Relaxed structures: ZnS0.1875Te0.8125/GaAs0.25Sb0.75 on InP(110)

Each layer is strained to the substrate's lattice, and an alloy is one quasirandom cell.

A superlattice of the two layers (As8Ga32S6Sb24Te26Zn32), relaxed in r2SCAN:
128
Lattice="8.3226 0 0 0 11.77 0 0 0 34.1379" pbc="T T T"
Zn 3.957 5.719 1.008
S 2.009 4.347 1.124
Te 6.272 4.381 1.076
Te 2.034 10.222 1.052
Zn 4.175 11.692 1.073
Zn 0.02 0.131 1.203
Zn 0.155 5.884 1.17
Te 6.315 10.23 1.156
Zn 1.937 2.891 3.035
Zn 6.402 2.755 3.139
Te 4.144 7.222 3.146
Zn 1.926 8.603 3.134
Te 4.136 1.445 3.167
S 0.038 1.45 3.165
S 0.03 7.212 3.17
Zn 6.411 8.565 3.173
Zn 0.025 0.109 5.132
Zn 0.023 5.942 5.149
Te 6.299 4.329 5.231
Te 2.025 10.209 5.21
Te 6.293 10.221 5.238
Te 2.03 4.307 5.266
Zn 4.149 5.78 5.287
Zn 4.137 11.711 5.281
Te 0.037 1.409 7.446
Zn 6.271 2.916 7.42
Te 0.024 7.215 7.448
Zn 2.051 8.81 7.415
Zn 6.273 8.77 7.427
Te 4.129 1.43 7.455
Te 4.138 7.234 7.461
Zn 2.047 3.049 7.599
S 2.014 4.338 9.596
Te 6.279 4.342 9.594
Zn 3.985 5.651 9.586
Te 2.035 10.211 9.616
Te 6.312 10.212 9.589
Zn 4.177 11.668 9.579
Zn 0.014 0.081 9.711
Zn 0.14 5.811 9.691
Zn 1.938 2.899 11.503
Te 4.135 1.446 11.649
S 0.039 1.453 11.634
S 0.033 7.222 11.62
Zn 6.411 8.577 11.623
Zn 6.402 2.76 11.663
Te 4.145 7.232 11.655
Zn 1.929 8.622 11.696
Zn 0.028 0.091 13.591
Zn 0.021 5.959 13.609
Te 2.018 4.314 13.722
Te 6.304 10.206 13.694
Zn 4.135 11.657 13.731
Te 6.302 4.332 13.76
Zn 4.142 5.776 13.798
Te 2.014 10.186 13.798
Te 0.039 1.403 15.911
Te 4.118 1.422 15.88
Te 0.042 7.308 15.882
Te 4.118 7.317 15.945
Zn 6.262 2.925 15.968
Zn 2.054 3.048 16.047
Zn 6.268 8.845 15.952
Zn 2.048 8.967 16.156
Sb 6.25 10.343 18.029
As 2.058 4.409 18.058
Sb 6.249 4.384 18.071
Ga 0.087 5.837 18.109
As 2.059 10.372 18.141
Ga 4.067 11.743 18.109
Ga 0.077 0.028 18.222
Ga 4.057 5.814 18.16
Ga 1.998 3.042 20.117
As 0.063 1.519 20.194
Sb 4.124 1.525 20.191
Ga 6.351 2.906 20.219
Sb 0.05 7.463 20.168
Sb 4.102 7.457 20.194
Ga 6.235 8.912 20.185
Ga 2.079 9.096 20.255
Ga 4.044 0.042 22.347
Ga 0.108 0.116 22.259
Sb 6.261 4.454 22.341
Ga 0.017 6.012 22.334
Ga 4.142 5.976 22.332
Sb 6.253 10.392 22.342
Sb 2.06 4.446 22.351
As 2.058 10.399 22.363
Sb 0.049 1.511 24.511
Sb 4.109 1.521 24.512
Ga 6.248 2.99 24.502
Sb 0.045 7.442 24.511
Sb 4.11 7.444 24.507
Ga 6.253 8.921 24.52
Ga 2.059 9.085 24.497
Ga 2.07 3.121 24.618
Ga 4.059 0.011 26.637
Ga 4.051 5.896 26.649
As 2.058 10.393 26.634
Ga 0.097 0.093 26.729
As 2.058 4.46 26.685
Sb 6.257 4.454 26.656
Ga 0.103 5.927 26.652
Sb 6.258 10.391 26.67
Ga 2.003 3.022 28.719
Ga 2.078 9.078 28.738
As 0.067 1.505 28.765
Sb 4.127 1.506 28.763
Ga 6.353 2.886 28.759
Sb 0.052 7.447 28.79
Sb 4.105 7.449 28.752
Ga 6.239 8.899 28.793
Ga 0.11 0.132 30.848
As 2.067 10.416 30.834
Sb 6.255 4.452 30.863
Ga 4.15 5.981 30.892
Sb 6.247 10.407 30.939
Ga 4.043 0.083 30.953
Sb 2.074 4.442 30.952
Ga 0.015 5.989 30.952
Ga 2.059 8.944 32.818
Ga 6.251 2.947 32.982
Ga 6.262 8.831 33.04
Sb 0.034 1.473 33.13
Sb 4.113 7.358 33.103
Sb 4.123 1.483 33.168
Ga 2.061 3.069 33.199
Sb 0.051 7.353 33.157
